Relaxed structures: CsCaCl3

In CsCaCl3, one Ca atom in 7 was replaced by Na or Cd. All runs used one cell of 35 atoms, in which the atoms and the lattice relaxed.

CsCaCl3 (Pm-3m), relaxed in LDA (Quantum ESPRESSO):
{"group": "Pm-3m", "cell": {"a": 5.244}, "sites": [["Ca", "1b", 0.5, 0.5, 0.5], ["Cl", "3c", 0, 0.5, 0.5], ["Cs", "1a", 0, 0, 0]]}

Na substituting for Ca in CsCaCl3 (Pm-3m), 1 in 7, relaxed in LDA (Quantum ESPRESSO):
{"group": "R-3", "cell": {"a": 19.582, "c": 9.084}, "sites": [["Ca", "18f", 0.0468, 0.2371, 0.1681], ["Cl", "9e", 0, 0.5, 0], ["Cl", "18f", 0.024, 0.6192, 0.3309], ["Cl", "18f", 0.0246, 0.1192, 0.3321], ["Cl", "18f", 0.0722, 0.8567, 0.9999], ["Cs", "3a", 0, 0, 0], ["Cs", "18f", 0.0467, 0.233, 0.6633], ["Na", "3b", 0, 0, 0.5]]}

Cd substituting for Ca in CsCaCl3 (Pm-3m), 1 in 7, relaxed in LDA (Quantum ESPRESSO):
{"group": "R-3", "cell": {"a": 19.552, "c": 9.052}, "sites": [["Ca", "18f", 0.0468, 0.2368, 0.1689], ["Cd", "3b", 0, 0, 0.5], ["Cl", "9e", 0, 0.5, 0], ["Cl", "18f", 0.0233, 0.1169, 0.3367], ["Cl", "18f", 0.0235, 0.6185, 0.3315], ["Cl", "18f", 0.0715, 0.8578, 0.0002], ["Cs", "3a", 0, 0, 0], ["Cs", "18f", 0.0474, 0.2372, 0.6663]]}
